Relaxed point defects in Sr3AlO4F (I4/mcm)

Each is one defect in a periodic cell, named by the atoms that it adds and removes. Nearby atoms may have rearranged, and its site needn't be the most stable one. Unless it was free, the lattice is the bulk crystal's, which may come from another functional.

Al in place of one F atom (Al9F7O32Sr24, charge -3, atomic moments summing to 0.3 μB), loosely relaxed in r2SCAN:
72
Lattice="-6.7538 -6.7538 0 6.7538 -6.7538 0 0 0 11.1585" pbc="T T T"
Sr -2.146 -7.933 0.038
Sr -4.477 -5.596 0.042
Sr 1.292 -8.928 0.07
F 0.059 -6.704 0.056
Sr -1.122 -4.52 0.062
Sr 1.203 -2.276 0.084
Sr -1.081 -11.159 0.157
F -3.253 -3.36 0.431
F -3.354 -9.991 0.63
O -0.77 -9.04 1.745
O -4.43 -7.636 1.699
O 2.342 -7.609 1.733
O -2.315 -5.927 1.721
O 4.43 -5.873 1.696
O 0.892 -4.436 1.705
O -0.838 -2.364 1.675
O 0.985 -11.143 1.754
Sr -6.719 -6.781 2.646
Sr 0.069 -6.76 2.697
Al -3.382 -6.802 2.817
Al 3.407 -6.765 2.814
Al -0.001 -3.405 2.812
Al 0.03 -10.148 2.85
Sr -3.433 -3.434 2.91
Sr 3.36 -3.424 2.99
O -1.05 -11.028 3.945
O 4.251 -7.842 3.92
O 2.498 -5.749 3.939
O -1.021 -4.315 3.928
O 1.056 -9.343 3.996
O -2.55 -7.854 3.965
O -4.286 -5.807 3.971
O 1.018 -2.537 3.951
F -0.032 -0.091 5.205
F -0.016 -6.815 5.293
Sr 2.199 -8.002 5.543
Sr -4.577 -7.895 5.531
Sr -2.239 -5.715 5.538
F -3.405 -3.565 5.491
F 3.22 -3.378 5.535
Sr -1.175 -2.299 5.545
Sr -1.127 -9.02 5.611
Sr 4.498 -5.664 5.574
Sr 1.089 -4.619 5.568
Sr 1.07 -11.387 5.686
O 3.996 -8.23 7.081
O 2.285 -6.052 7.129
O -1.551 -10.671 7.204
O 0.932 -9.364 7.194
O -2.305 -7.666 7.219
O -0.965 -4.495 7.175
O 0.863 -2.533 7.219
O -4.266 -5.878 7.276
Sr -3.624 -9.88 8.167
Al 3.476 -6.951 8.175
Sr -3.32 -3.5 8.281
Al -3.22 -6.755 8.397
Al -0.095 -3.536 8.359
Sr 0.164 -6.856 8.484
Al 5.193 -5.208 8.524
Al 0.176 -10.228 8.588
Sr 0.379 -0.435 8.568
O -4.12 -7.823 9.509
O 0.875 -4.43 9.502
O -1.063 -2.589 9.478
O -0.622 -8.987 9.633
O 2.562 -7.537 9.588
O -2.329 -5.806 9.564
O 1.561 -10.683 9.657
O 3.938 -4.637 9.686
Sr 4.609 -7.877 11.145
Sr 2.317 -5.516 11.156

Al in place of one O atom (Al9F8O31Sr24, charge +1), loosely relaxed in r2SCAN:
72
Lattice="-6.7538 -6.7538 0 6.7538 -6.7538 0 0 0 11.1585" pbc="T T T"
Sr -4.574 -5.613 -0.001
Sr 2.232 -5.618 0.004
F -3.371 -3.418 0.067
F -0.004 -6.803 0.236
O -1.674 -9.577 1.514
O 0.756 -11.037 1.58
O -4.457 -7.689 1.643
O 4.275 -5.884 1.604
O -0.946 -2.429 1.639
O -2.437 -5.848 1.663
O 1 -4.3 1.705
O 2.525 -7.979 1.875
Al -0.413 -10.099 2.559
Sr -2.981 -3.637 2.69
Sr 0.032 -13.422 2.801
Al -3.446 -6.814 2.786
Sr -0.269 -6.412 2.796
Al 0.057 -3.279 2.801
Al 3.504 -6.8 2.883
Sr 3.2 -3.452 2.868
Al 1.497 -8.764 3.149
O -2.438 -7.685 3.934
O -4.345 -5.772 3.89
O -0.944 -4.28 3.904
O -0.877 -10.979 4.006
O 4.641 -7.543 3.987
O 2.441 -5.884 3.954
O 0.999 -2.39 3.973
F 0.023 -6.768 5.489
Sr 1.219 -11.224 5.571
Sr -1.145 -8.96 5.578
Sr -4.501 -7.878 5.63
Sr -2.247 -5.619 5.635
Sr 4.594 -5.578 5.616
Sr 1.156 -4.547 5.61
F 3.377 -3.382 5.562
Sr -1.072 -2.213 5.645
F -6.679 -6.707 5.727
Sr 2.393 -7.843 5.83
F -3.265 -3.369 5.872
O 0.918 -9.114 7.182
O -4.302 -5.762 7.226
O -0.885 -4.426 7.214
O -0.992 -11.043 7.289
O -2.425 -7.719 7.253
O 4.413 -7.663 7.293
O 2.455 -5.765 7.285
O 1.017 -2.488 7.282
Sr 3.38 -3.402 8.299
Sr 0.007 -13.473 8.37
Al 0.016 -10.074 8.359
Sr -0.035 -6.755 8.375
Al 3.395 -6.755 8.418
Al -3.391 -6.741 8.374
Sr -3.348 -3.449 8.417
Al 0.01 -3.45 8.376
O 1.011 -11.031 9.47
O -0.879 -9.076 9.518
O 2.416 -7.733 9.532
O -4.404 -7.631 9.504
O -2.415 -5.788 9.501
O 4.339 -5.84 9.541
O 0.858 -4.477 9.536
O -0.992 -2.501 9.493
F 3.244 -3.404 10.775
Sr -1.219 -11.295 11.044
Sr 1.115 -9.016 11.116
Sr -2.33 -7.934 11.119
Sr 4.521 -7.92 11.15
F 6.724 -6.763 11.074
Sr -1.118 -4.545 11.094
Sr 1.109 -2.237 11.101

Al in place of one O atom (Al9F8O31Sr24, charge +3), loosely relaxed in r2SCAN:
72
Lattice="-6.7538 -6.7538 0 6.7538 -6.7538 0 0 0 11.1585" pbc="T T T"
Sr 4.536 -7.901 0.028
Sr -4.502 -5.619 0.001
F -3.366 -3.385 0.036
F -0.015 -6.809 0.219
F 0.019 -13.397 0.32
O -1.292 -9.487 1.509
O -4.295 -7.834 1.63
O 4.272 -5.715 1.646
O -2.428 -5.829 1.68
O 1.016 -4.32 1.664
O -0.941 -2.45 1.697
O 2.44 -7.784 1.81
O 1.27 -10.367 2.05
Al -0.385 -10.277 2.688
Al -3.398 -6.863 2.785
Sr -0.23 -6.406 2.805
Sr -2.913 -3.695 2.756
Al 0.092 -3.353 2.797
Sr 3.22 -3.393 2.778
Al 1.538 -8.799 2.878
Al 3.443 -6.651 2.867
Sr 0.022 -0.224 2.899
O -2.337 -7.703 3.916
O 4.431 -7.627 3.938
O -4.416 -5.904 3.854
O -0.88 -4.352 3.919
O 0.987 -2.385 3.941
O 2.401 -5.78 3.973
O -0.89 -11.096 4.062
F 3.339 -10.124 5.284
Sr 1.161 -11.33 5.58
F -3.374 -10.132 5.585
Sr -4.511 -7.901 5.627
Sr -2.265 -5.636 5.642
Sr 1.14 -4.513 5.647
Sr -1.148 -2.252 5.618
Sr -1.174 -8.97 5.671
Sr 2.279 -7.814 5.748
F -0.011 -6.75 5.704
Sr 4.525 -5.618 5.663
F 0.003 -0.034 5.681
O 1.021 -9.264 7.164
O 4.272 -7.81 7.246
O -4.293 -5.713 7.226
O -1.064 -4.276 7.237
O -0.982 -11.097 7.269
O -2.484 -7.725 7.265
O 2.458 -5.781 7.28
O 0.989 -2.467 7.266
Al 0.031 -10.145 8.341
Sr 3.328 -3.381 8.285
Sr -0.009 -0.037 8.346
Al 3.377 -6.805 8.394
Al -3.418 -6.719 8.383
Sr -0.061 -6.728 8.365
Sr -3.36 -3.4 8.377
Al -0.039 -3.382 8.374
O -0.881 -9.097 9.447
O 2.372 -7.704 9.531
O -4.462 -7.577 9.519
O 4.406 -5.944 9.506
O -2.423 -5.809 9.532
O 0.832 -4.449 9.488
O -0.932 -2.379 9.535
O 0.94 -11.092 9.556
F 3.296 -3.4 10.83
Sr -1.257 -11.304 10.957
Sr 1.105 -8.998 10.972
Sr -2.285 -7.931 11.089
Sr 2.21 -5.618 11.122
Sr -1.119 -4.524 11.088
Sr 1.12 -2.227 11.109

Al in place of one O atom (Al9F8O31Sr24, charge +5), loosely relaxed in r2SCAN:
72
Lattice="-6.7538 -6.7538 0 6.7538 -6.7538 0 0 0 11.1585" pbc="T T T"
Sr -1.097 -4.477 0.001
F 3.34 -9.994 0.363
F 0.137 -6.793 0.369
O 0.521 -11.354 1.672
O -1.225 -9.609 1.678
O -4.308 -7.684 1.684
O -2.363 -5.736 1.673
O 4.383 -5.748 1.741
O 1.061 -4.247 1.685
O -0.875 -2.314 1.687
Al -1.199 -11.33 2.215
Al 0.311 -9.822 2.694
Al -3.318 -6.692 2.79
Al 0.059 -3.316 2.796
Sr -3.661 -9.802 2.903
Sr -6.425 -7.037 2.901
Sr -0.085 -6.415 2.868
Sr -3.039 -3.465 2.869
O 1.491 -8.644 2.956
Al 3.552 -6.577 3.059
O -0.725 -10.865 3.881
O -2.358 -7.686 3.888
O 4.467 -7.673 3.937
O -4.313 -5.733 3.888
O 2.445 -5.668 3.928
O -0.906 -4.282 3.914
O 1.005 -2.368 3.973
F 3.382 -10.087 5.45
F 0.045 -6.749 5.45
F -3.34 -10.098 5.594
Sr 2.307 -7.825 5.556
F -6.719 -6.72 5.615
Sr -2.213 -5.59 5.599
Sr 1.153 -4.469 5.649
Sr 1.219 -11.305 5.665
Sr -1.175 -8.914 5.662
Sr -4.456 -7.836 5.684
Sr -1.094 -2.228 5.651
Sr 4.579 -5.552 5.829
O 1.018 -9.11 7.036
O 4.314 -7.729 7.225
O 2.406 -5.816 7.222
O -0.944 -4.323 7.213
O -0.896 -11.016 7.343
O -2.379 -7.664 7.256
O -4.281 -5.755 7.255
O 0.993 -2.388 7.291
Sr -3.457 -10.003 8.333
Al 0.161 -9.967 8.291
Sr -6.623 -6.842 8.339
Sr 0 -6.667 8.32
Sr -3.288 -3.383 8.315
Al 3.337 -6.793 8.363
Al -3.31 -6.69 8.406
Al -0.003 -3.385 8.372
O 1.155 -10.886 9.457
O -0.754 -8.975 9.461
O -4.281 -7.659 9.517
O 4.285 -5.849 9.491
O 0.943 -4.354 9.498
O -0.972 -2.436 9.497
O 2.417 -7.71 9.571
O -2.359 -5.739 9.551
Sr -1.067 -11.2 10.564
F 0.032 -13.438 10.941
F -3.307 -10.101 10.939
Sr 1.172 -8.958 11.039
Sr 4.65 -7.888 11.041
Sr 2.242 -5.485 11.044
Sr -4.48 -5.568 11.148
Sr 1.179 -2.197 11.103
Sr -2.189 -7.857 11.151

Al in place of one O atom (Al9F8O31Sr24, charge -1), loosely relaxed in r2SCAN:
72
Lattice="-6.7538 -6.7538 0 6.7538 -6.7538 0 0 0 11.1585" pbc="T T T"
Sr 4.491 -7.899 0.014
Sr 2.232 -5.639 0.014
Sr 1.097 -9.033 0.058
F -0.042 -6.787 0.125
F -3.41 -3.418 0.125
O 0.568 -11.532 1.457
O -1.401 -9.56 1.458
O -4.407 -7.783 1.621
O -2.491 -5.87 1.615
O 4.282 -5.848 1.599
O 0.988 -4.293 1.654
O -0.915 -2.389 1.654
O 2.404 -7.724 1.81
Al -0.142 -10.273 2.512
Sr -0.238 -6.418 2.68
Sr -3.038 -3.614 2.677
Al -3.458 -6.835 2.765
Sr 6.72 -6.748 2.806
Sr 3.384 -3.412 2.808
Al 0.085 -3.293 2.796
Al 3.425 -6.705 2.905
Al 1.456 -8.676 3.266
O -2.456 -7.718 3.904
O -4.342 -5.834 3.904
O -0.924 -4.3 3.893
O -0.857 -10.987 3.986
O 4.583 -7.497 3.986
O 2.635 -5.548 3.988
O 0.992 -2.387 3.984
Sr 1.243 -11.187 5.486
Sr -1.055 -8.887 5.487
Sr -4.491 -7.866 5.611
Sr -2.23 -5.606 5.619
Sr 4.603 -5.529 5.599
Sr 1.183 -4.489 5.614
Sr -1.114 -2.194 5.614
F -3.327 -10.056 5.683
F -6.679 -6.705 5.683
Sr 2.345 -7.784 5.83
F 0.007 -6.639 5.897
F -3.264 -3.369 5.901
O 0.978 -9.15 7.187
O -2.402 -7.694 7.224
O -4.319 -5.78 7.224
O -0.963 -4.338 7.217
O -0.947 -11.076 7.314
O 4.432 -7.639 7.298
O 2.491 -5.699 7.299
O 0.955 -2.424 7.293
Sr -0.002 -13.45 8.302
Sr -3.318 -10.132 8.305
Al 0.053 -10.078 8.356
Al -3.376 -6.752 8.354
Sr -0.05 -6.756 8.401
Al 3.383 -6.748 8.408
Sr -3.378 -3.427 8.405
Al -0.038 -3.415 8.379
O 1.043 -11.018 9.481
O -0.888 -9.088 9.481
O -4.332 -7.708 9.479
O 2.396 -7.736 9.517
O -2.415 -5.79 9.487
O 4.296 -5.836 9.546
O 0.841 -4.444 9.525
O -1.063 -2.534 9.525
F 3.264 -3.416 10.842
F -0.038 -0.112 10.843
Sr -1.203 -11.333 11.019
Sr -2.307 -7.969 11.12
Sr -4.591 -5.683 11.121
Sr -1.157 -4.533 11.094
Sr 1.108 -2.27 11.08

Al in place of one O atom (Al9F8O31Sr24, charge -3), loosely relaxed in r2SCAN:
72
Lattice="-6.7538 -6.7538 0 6.7538 -6.7538 0 0 0 11.1585" pbc="T T T"
F -0.067 -6.774 0.04
F -3.399 -3.443 0.048
Sr 1.128 -9 0.128
O 2.589 -7.525 1.267
O 0.628 -11.477 1.485
O -1.337 -9.5 1.483
O -4.406 -7.781 1.611
O -2.5 -5.884 1.608
O 0.975 -4.296 1.638
O -0.921 -2.401 1.642
O 4.345 -5.787 1.707
Al -0.096 -10.231 2.587
Sr -0.213 -6.487 2.656
Sr -3.107 -3.6 2.659
Al -3.465 -6.845 2.772
Sr 6.592 -6.676 2.8
Sr 3.461 -3.538 2.8
Al 0.067 -3.31 2.791
Al 3.252 -6.876 2.874
Al 1.403 -8.734 3.508
O -0.943 -11.071 3.946
O -2.458 -7.719 3.918
O -4.333 -5.837 3.92
O -0.939 -4.32 3.888
O 4.595 -7.502 3.982
O 2.626 -5.533 3.981
O 0.969 -2.409 3.99
Sr 1.193 -11.195 5.523
Sr -1.063 -8.938 5.521
Sr -4.495 -7.872 5.588
Sr -2.235 -5.613 5.629
Sr 4.561 -5.569 5.559
Sr 1.18 -4.502 5.598
Sr -1.129 -2.197 5.597
F -3.354 -10.061 5.698
F -6.685 -6.731 5.693
Sr 2.346 -7.783 5.832
F -0.003 -6.64 5.961
F -3.265 -3.381 5.964
O -2.412 -7.7 7.248
O -4.327 -5.792 7.248
O -0.957 -4.33 7.2
O -0.947 -11.078 7.293
O 0.987 -9.141 7.308
O 4.48 -7.612 7.298
O 2.517 -5.652 7.302
O 0.963 -2.411 7.289
Sr 0.01 -13.434 8.294
Sr -3.3 -10.119 8.295
Al 0.026 -10.105 8.392
Sr 3.327 -10.129 8.427
Al -3.375 -6.751 8.372
Sr 0.001 -6.804 8.425
Al 3.419 -6.714 8.382
Al -0.036 -3.41 8.358
O 2.415 -7.72 9.426
O 0.999 -11.081 9.493
O -0.954 -9.134 9.491
O -4.335 -7.713 9.491
O -2.417 -5.79 9.499
O 4.34 -5.791 9.521
O 0.841 -4.428 9.504
O -1.053 -2.532 9.505
F 3.283 -3.383 10.864
F -0.008 -0.094 10.863
Sr -1.186 -11.318 11.089
Sr -2.306 -7.959 11.139
Sr 4.527 -7.867 11.14
Sr -4.582 -5.683 11.139
Sr 2.263 -5.597 11.133
Sr -1.153 -4.528 11.107
Sr 1.104 -2.272 11.101

Al in place of one O atom (Al9F8O31Sr24, charge +2, atomic moments summing to 0.4 μB), loosely relaxed in r2SCAN:
72
Lattice="-6.7538 -6.7538 0 6.7538 -6.7538 0 0 0 11.1585" pbc="T T T"
Sr 4.524 -7.905 0.029
Sr -4.521 -5.598 0.022
F -0.038 -6.8 0.183
F 0.013 -13.421 0.304
O -1.467 -9.539 1.479
O -4.325 -7.817 1.639
O 4.227 -5.771 1.61
O -2.423 -5.85 1.67
O 1.014 -4.318 1.669
O -0.963 -2.469 1.687
O 2.379 -7.773 1.807
O 1.19 -10.425 1.952
Al -0.422 -10.082 2.702
Al -3.393 -6.871 2.785
Sr -0.196 -6.445 2.784
Sr -2.934 -3.721 2.793
Sr 3.214 -3.436 2.794
Al 0.08 -3.347 2.798
Al 1.567 -8.878 2.941
Al 3.431 -6.701 2.862
Sr 0.006 -0.148 2.883
O -2.355 -7.706 3.935
O 4.516 -7.573 3.938
O -4.378 -5.876 3.859
O -0.869 -4.365 3.925
O 0.969 -2.374 3.945
O -0.921 -11.051 4.017
O 2.414 -5.805 3.982
Sr 1.183 -11.288 5.537
F -3.308 -3.415 5.518
F -3.377 -10.126 5.577
Sr -4.506 -7.894 5.617
Sr 4.543 -5.605 5.625
Sr 1.151 -4.526 5.641
Sr -1.116 -2.237 5.62
Sr -1.157 -8.97 5.654
Sr 2.314 -7.849 5.736
F -6.723 -6.754 5.691
F 0.016 -6.763 5.742
Sr -2.236 -5.654 5.655
O 1.028 -9.262 7.174
O -4.308 -5.723 7.215
O -1.016 -4.299 7.242
O -0.991 -11.076 7.266
O 4.302 -7.791 7.251
O -2.495 -7.736 7.274
O 2.49 -5.76 7.274
O 1.006 -2.472 7.268
Al 0.031 -10.138 8.346
Sr -3.36 -3.415 8.335
Sr 3.363 -3.394 8.269
Al 3.394 -6.792 8.393
Al -3.434 -6.717 8.382
Sr -0.044 -6.73 8.397
Al -0.019 -3.385 8.382
Sr -0.009 -0.011 8.358
O -0.882 -9.09 9.448
O 0.933 -11.099 9.549
O 2.368 -7.687 9.517
O -4.48 -7.562 9.525
O 4.427 -5.943 9.509
O -2.433 -5.798 9.515
O 0.827 -4.46 9.5
O -0.92 -2.375 9.53
F 3.276 -3.41 10.769
Sr -1.246 -11.313 11.008
Sr 1.1 -8.986 10.998
Sr -2.316 -7.934 11.08
Sr 2.211 -5.625 11.124
Sr -1.132 -4.523 11.085
F -3.368 -3.38 11.146
Sr 1.118 -2.228 11.116

Al in place of one O atom (Al9F8O31Sr24, charge +4, atomic moments summing to 0.4 μB), loosely relaxed in r2SCAN:
72
Lattice="-6.7538 -6.7538 0 6.7538 -6.7538 0 0 0 11.1585" pbc="T T T"
Sr 4.541 -7.91 0.069
F -6.681 -6.687 0.235
F 3.347 -10.106 0.271
O -1.086 -9.393 1.448
O -4.312 -7.86 1.648
O -2.375 -5.939 1.615
O 1.031 -4.367 1.646
O 2.004 -7.361 1.692
O 4.429 -5.879 1.73
O -0.901 -2.427 1.789
O 1.42 -10.195 2.348
Sr -0.219 -6.468 2.675
Al -0.285 -10.021 2.789
Al -3.323 -6.941 2.763
Al 3.274 -6.57 2.79
Sr -2.88 -3.899 2.824
Al 0.138 -3.412 2.812
Sr 3.295 -3.362 2.831
Sr 0.216 -0.27 2.76
Al 1.925 -8.623 2.879
O 3.469 -8.213 3.609
O -4.294 -5.933 3.835
O -2.267 -7.816 3.867
O -0.812 -4.436 3.934
O 1.05 -2.451 3.95
O -0.912 -10.851 4.107
O 2.615 -5.629 4.068
F 6.614 -6.81 5.258
F -3.409 -3.462 5.456
Sr 1.148 -11.37 5.552
Sr -4.551 -7.894 5.641
Sr -1.177 -2.299 5.589
Sr -2.236 -5.677 5.666
Sr 4.533 -5.526 5.698
Sr 1.158 -4.505 5.688
F -3.383 -10.075 5.751
Sr -1.182 -8.957 5.788
Sr 2.247 -7.818 5.85
F 0.025 -6.764 5.764
O 1.028 -9.334 7.164
O 4.332 -7.739 7.178
O -4.441 -5.815 7.219
O -1.07 -4.262 7.227
O 0.856 -2.352 7.232
O -0.927 -11.188 7.301
O -2.475 -7.66 7.285
O 2.483 -5.766 7.322
Sr -3.406 -3.408 8.332
Sr 3.32 -3.359 8.342
Al 0.05 -10.196 8.365
Al 3.427 -6.808 8.401
Al -3.471 -6.712 8.381
Sr -0.094 -6.689 8.408
Al -0.086 -3.326 8.363
Sr -0.018 -0.036 8.394
O -0.912 -9.142 9.411
O 2.427 -7.775 9.488
O -4.416 -7.656 9.531
O -2.53 -5.707 9.498
O 0.851 -4.353 9.452
O 0.974 -11.075 9.613
O 4.419 -5.957 9.553
O -0.993 -2.374 9.551
F 3.342 -3.427 10.916
Sr -1.225 -11.334 11.028
Sr 1.07 -8.957 10.988
Sr -2.282 -7.948 11.035
F -0.082 -6.735 11.04
Sr 2.191 -5.598 11.013
Sr -4.465 -5.634 11.134
Sr -1.154 -4.489 11.055
Sr 1.132 -2.274 11.111

Al in place of one O atom (Al9F8O31Sr24, charge -2, atomic moments summing to 0.4 μB), loosely relaxed in r2SCAN:
72
Lattice="-6.7538 -6.7538 0 6.7538 -6.7538 0 0 0 11.1585" pbc="T T T"
Sr 4.49 -7.886 0.016
Sr 2.245 -5.638 0.013
Sr 1.104 -9.026 0.077
F -0.062 -6.779 0.068
F -3.403 -3.437 0.075
O 0.609 -11.477 1.476
O -1.343 -9.519 1.475
O 2.481 -7.633 1.501
O -4.41 -7.785 1.618
O -2.498 -5.884 1.606
O 0.977 -4.299 1.647
O -0.923 -2.4 1.65
O 4.31 -5.824 1.666
Al -0.102 -10.233 2.569
Sr -0.235 -6.443 2.654
Sr -3.061 -3.622 2.655
Al -3.464 -6.844 2.768
Sr 6.65 -6.7 2.794
Sr 3.434 -3.479 2.794
Al 0.079 -3.299 2.794
Al 3.333 -6.794 2.914
Al 1.473 -8.651 3.356
O -2.452 -7.716 3.909
O -4.33 -5.828 3.91
O -0.93 -4.312 3.888
O -0.902 -11.029 3.962
O 4.628 -7.462 3.989
O 2.666 -5.499 3.99
O 0.981 -2.397 3.989
Sr 1.213 -11.185 5.498
Sr -1.052 -8.917 5.498
Sr -4.493 -7.868 5.602
Sr -2.233 -5.612 5.626
Sr 4.585 -5.547 5.586
Sr 1.189 -4.496 5.603
Sr -1.121 -2.188 5.601
F -3.334 -10.049 5.713
F -6.673 -6.712 5.708
Sr 2.326 -7.803 5.798
F 0.002 -6.645 5.908
F -3.27 -3.375 5.909
O -2.403 -7.695 7.238
O -4.321 -5.782 7.237
O -0.962 -4.336 7.209
O -0.95 -11.081 7.309
O 0.982 -9.148 7.26
O 4.439 -7.638 7.295
O 2.491 -5.693 7.297
O 0.957 -2.417 7.291
Sr -0.008 -13.449 8.306
Sr -3.316 -10.138 8.308
Al 0.035 -10.097 8.378
Al -3.375 -6.752 8.363
Sr -0.025 -6.78 8.403
Al 3.39 -6.741 8.397
Sr -3.403 -3.402 8.406
Al -0.038 -3.413 8.368
O 1.015 -11.057 9.491
O -0.928 -9.119 9.49
O -4.336 -7.713 9.485
O 2.397 -7.737 9.479
O -2.418 -5.792 9.495
O 4.307 -5.824 9.539
O 0.845 -4.433 9.515
O -1.056 -2.529 9.517
F 3.273 -3.407 10.873
F -0.031 -0.103 10.873
Sr -1.203 -11.333 11.066
Sr -2.308 -7.965 11.131
Sr -4.587 -5.684 11.133
Sr -1.155 -4.53 11.091
Sr 1.103 -2.274 11.096

Al in place of one Sr atom (Al9F8O32Sr23, charge +1), relaxed in r2SCAN:
72
Lattice="-6.7538 -6.7538 0 6.7538 -6.7538 0 0 0 11.1585" pbc="T T T"
Sr -1.12 -11.122 0
Al 1.857 -9.158 -0.001
Sr -2.211 -7.914 0
Sr 4.687 -7.799 -0.001
Sr 2.21 -5.683 0.002
Sr -4.456 -5.579 0
Sr -1.071 -4.532 0.002
F 3.318 -3.404 0.005
F -3.27 -3.295 0
Sr 1.162 -2.223 -0.001
O 1.203 -10.385 1.335
O 2.483 -7.935 1.404
O -4.387 -7.66 1.646
O -2.438 -5.758 1.645
O 4.27 -5.84 1.628
O 0.954 -4.384 1.66
O -0.884 -2.384 1.666
O -1.242 -9.277 1.754
Al 0.048 -10.003 2.702
Al 3.324 -6.874 2.704
Sr 3.382 -3.461 2.725
Al -3.404 -6.731 2.78
Sr -0.085 -6.727 2.804
Sr -3.286 -3.392 2.804
Al 0.032 -3.397 2.794
Sr -0.014 -0.116 2.868
O -0.719 -11.228 3.795
O 2.347 -5.928 3.847
O -4.396 -5.72 3.845
O 0.868 -9.009 3.902
O 4.308 -7.79 3.868
O -0.967 -4.335 3.92
O 0.991 -2.452 3.943
O -2.442 -7.634 3.961
Sr 1.129 -11.245 5.58
F 3.346 -10.12 5.583
Sr -1.13 -8.95 5.58
Sr -4.487 -7.918 5.578
Sr 2.216 -7.875 5.583
F -0.044 -6.709 5.574
Sr 4.585 -5.653 5.582
Sr -2.277 -5.601 5.581
Sr 1.166 -4.559 5.582
F 3.455 -3.461 5.58
Sr -1.143 -2.299 5.578
F 0.002 -0.072 5.577
O -2.441 -7.631 7.196
O -0.966 -4.334 7.24
O 0.988 -2.448 7.216
O 0.863 -9.008 7.255
O 4.313 -7.789 7.289
O 2.347 -5.928 7.312
O -4.399 -5.721 7.317
O -0.716 -11.232 7.365
Sr -0.084 -6.726 8.346
Sr -0.017 -0.118 8.294
Al -3.401 -6.73 8.378
Sr 3.377 -3.461 8.432
Sr -3.289 -3.39 8.353
Al 0.035 -3.397 8.366
Al 0.045 -10.003 8.456
Al 3.326 -6.876 8.452
O -1.247 -9.281 9.404
O -4.381 -7.664 9.51
O -2.438 -5.756 9.514
O 4.264 -5.838 9.531
O 0.958 -4.383 9.5
O -0.887 -2.391 9.494
O 1.198 -10.383 9.825
O 2.485 -7.933 9.755
F -0.004 -6.828 11.149
F 0.07 -13.322 11.15

F in place of one O atom (Al16F17O63Sr48, charge +1), relaxed in r2SCAN:
144
Lattice="-13.5076 0 0 0 -13.5076 0 -6.7538 -6.7538 11.1585" pbc="T T T"
F -6.745 -13.501 0.005
Sr -4.499 -12.369 0
F -10.118 -10.13 0.008
Sr -12.365 -8.988 0
F -13.507 -6.742 0.01
F -3.37 -3.368 0.006
Sr -5.615 -2.238 0.003
Sr -2.239 -1.121 0
O -4.313 -14.444 1.65
O -9.184 -5.807 1.645
O -11.088 -14.466 1.652
O -9.167 -12.528 1.661
O -2.375 -12.506 1.682
O -12.525 -11.086 1.667
O -5.767 -11.079 1.653
O -14.468 -9.153 1.666
O -7.721 -9.182 1.657
O -11.123 -7.75 1.715
O -4.335 -7.711 1.652
O -2.397 -5.789 1.661
O -12.56 -4.344 1.658
O -5.787 -4.336 1.652
O -14.457 -2.39 1.653
O -7.714 -2.409 1.651
Al -13.569 -10.192 2.723
Sr -9.981 -10.182 2.74
Sr -13.562 -6.602 2.742
Sr -13.481 -13.559 2.789
Al -10.126 -13.507 2.789
Sr -6.738 -13.51 2.789
Al -3.354 -13.485 2.791
Al -6.733 -10.126 2.786
Sr -3.428 -10.105 2.787
Al -10.135 -6.759 2.798
Sr -6.747 -6.738 2.788
Al -3.376 -6.749 2.789
Al -13.504 -3.355 2.786
Sr -10.116 -3.371 2.788
Al -6.748 -3.37 2.783
Sr -3.38 -3.361 2.789
O -9.161 -14.466 3.922
O -2.395 -14.452 3.925
O -11.092 -12.544 3.922
O -4.321 -12.526 3.925
O -7.713 -11.082 3.911
F -12.552 -9.169 3.854
O -5.776 -9.164 3.919
O -9.165 -7.712 3.933
O -2.411 -7.713 3.922
O -11.09 -5.789 3.932
O -4.336 -5.785 3.922
O -14.459 -4.336 3.911
O -7.712 -4.334 3.913
O -12.541 -2.399 3.919
O -5.782 -2.404 3.912
O -14.4 -11.025 3.997
F -10.171 -10.111 5.477
F -13.489 -6.793 5.476
F -16.874 -16.878 5.573
F -10.124 -16.883 5.579
Sr -14.636 -15.747 5.585
Sr -7.875 -15.744 5.576
Sr -11.25 -14.646 5.583
Sr -4.502 -14.632 5.577
F -13.501 -13.509 5.587
F -6.747 -13.497 5.574
Sr -15.75 -12.373 5.589
Sr -8.994 -12.372 5.576
Sr -12.362 -11.309 5.626
Sr -5.616 -11.259 5.585
F -16.886 -10.124 5.584
Sr -14.686 -8.985 5.626
Sr -7.881 -8.996 5.577
Sr -4.515 -7.873 5.583
Sr -11.218 -7.84 5.625
F -6.752 -6.747 5.58
Sr -15.749 -5.616 5.577
Sr -8.978 -5.601 5.577
Sr -12.372 -4.504 5.577
Sr -5.614 -4.498 5.577
O -14.448 -17.865 7.229
O -7.708 -17.839 7.239
O -12.538 -15.921 7.234
O -5.781 -15.912 7.235
O -15.917 -14.466 7.239
O -9.158 -14.467 7.234
O -17.843 -12.539 7.239
O -11.079 -12.54 7.236
O -14.469 -11.092 7.24
O -7.735 -11.072 7.229
O -12.553 -9.176 7.175
O -5.791 -9.162 7.234
O -15.918 -7.701 7.235
O -9.186 -7.726 7.225
O -17.844 -5.781 7.234
O -11.103 -5.808 7.225
Sr -16.884 -16.879 8.362
Al -13.497 -16.89 8.364
Sr -10.126 -16.87 8.359
Al -6.742 -16.874 8.368
Al -16.881 -13.504 8.371
Sr -13.515 -13.52 8.379
Al -10.12 -13.506 8.369
Sr -6.749 -13.507 8.361
Sr -16.896 -10.137 8.379
Al -13.496 -10.12 8.359
Sr -10.114 -10.131 8.39
Al -6.759 -10.121 8.364
Al -10.134 -6.756 8.369
Sr -6.74 -6.75 8.359
Al -16.883 -6.743 8.368
Sr -13.508 -6.738 8.39
O -12.534 -17.851 9.499
O -5.783 -17.839 9.505
O -14.463 -15.925 9.496
O -7.708 -15.913 9.504
O -17.841 -14.464 9.512
O -11.088 -14.466 9.498
O -15.918 -12.541 9.504
O -9.162 -12.538 9.502
O -12.524 -11.075 9.489
O -5.794 -11.087 9.497
O -7.72 -9.157 9.498
O -14.451 -9.149 9.489
O -17.843 -7.711 9.498
O -11.099 -7.722 9.493
O -15.915 -5.786 9.501
O -9.169 -5.792 9.495
Sr -18.007 -19.129 11.149
Sr -14.621 -18.017 11.141
Sr -7.889 -18.02 11.113
Sr -12.368 -15.747 11.147
Sr -8.998 -14.63 11.148
Sr -7.887 -11.245 11.142
Sr -19.124 -8.991 11.147
F -20.255 -20.251 11.154
F -10.121 -16.878 11.152
Sr -15.748 -14.638 11.154
F -13.504 -13.505 11.154
Sr -18.015 -12.372 11.155
Sr -11.26 -12.367 11.155
Sr -14.635 -11.258 11.155
F -16.882 -10.128 11.154
Sr -15.744 -7.883 11.155
